Relaxed surfaces of MgCuSb (F-43m)

Miller indices refer to the conventional cell with roughly a = 6.1 Å. A slab's termination, or an adsorbate's site, needn't be the most stable one. Unless it was free, the lattice is the bulk crystal's, which may come from another functional.

A (110) slab (4 Cu, 4 Mg and 4 Sb atoms), relaxed in r2SCAN:
12
Lattice="4.3742 0 0 0 6.1861 0 0 0 20.8813" pbc="T T F"
Sb 0 6.183 7.082
Mg 0 3.105 7.221
Cu 2.187 1.415 7.285
Sb 2.187 3.158 9.289
Mg 2.187 6.181 9.349
Cu 0 4.702 9.403
Cu 2.187 1.609 11.478
Mg 0 3.088 11.532
Sb 0 0.065 11.592
Cu 0 4.508 13.596
Mg 2.187 0.012 13.66
Sb 2.187 3.09 13.799

A (110) slab with H added as an adsorbate (8 Cu, 1 H, 8 Mg and 8 Sb atoms), relaxed in r2SCAN with the first 12 atoms held:
25
Lattice="4.3742 6.1861 0 -4.3742 6.1861 0 0 0 20.8813" pbc="T T F"
Sb 0 6.183 5.832
Sb 0 12.369 5.832
Mg 0 3.105 5.971
Cu -2.187 7.601 6.035
Cu 2.187 7.601 6.035
Mg 0 9.291 5.971
Sb -2.187 3.158 8.039
Sb 2.187 3.158 8.039
Mg -2.187 6.181 8.099
Mg 2.187 6.181 8.099
Cu 0 4.702 8.153
Cu 0 10.888 8.153
Sb 0.001 0.045 10.235
Mg -0.001 3.093 10.292
Cu -2.188 7.792 10.276
Cu 2.186 7.792 10.267
Sb -0.003 6.269 10.391
Mg 0.001 9.352 10.417
Cu 0.001 4.576 12.343
Sb -2.149 3.08 12.536
Sb 2.153 3.088 12.541
Mg 2.425 6.267 12.533
Mg -2.45 6.277 12.552
Cu 0.001 10.728 12.606
H 0.03 12.04 13.525

A (110) slab with CO added as an adsorbate (1 C, 8 Cu, 8 Mg, 1 O and 8 Sb atoms), relaxed in r2SCAN with the first 12 atoms held:
26
Lattice="4.3742 6.1861 0 -4.3742 6.1861 0 0 0 20.8813" pbc="T T F"
Sb 0 6.183 5.832
Sb 0 12.369 5.832
Mg 0 3.105 5.971
Cu -2.187 7.601 6.035
Cu 2.187 7.601 6.035
Mg 0 9.291 5.971
Sb -2.187 3.158 8.039
Sb 2.187 3.158 8.039
Mg -2.187 6.181 8.099
Mg 2.187 6.181 8.099
Cu 0 4.702 8.153
Cu 0 10.888 8.153
Cu -2.199 7.821 10.227
Cu 2.199 7.821 10.227
Sb 0 0.09 10.309
Sb 0 6.245 10.337
Mg 0 9.281 10.259
Mg 0 3.181 10.398
Cu 0 10.732 12.33
Mg -2.24 6.24 12.387
Mg 2.24 6.24 12.387
Sb -2.15 9.277 12.53
Sb 2.15 9.277 12.53
Cu 0 4.645 12.588
C 0 5.363 14.27
O 0 5.645 15.38
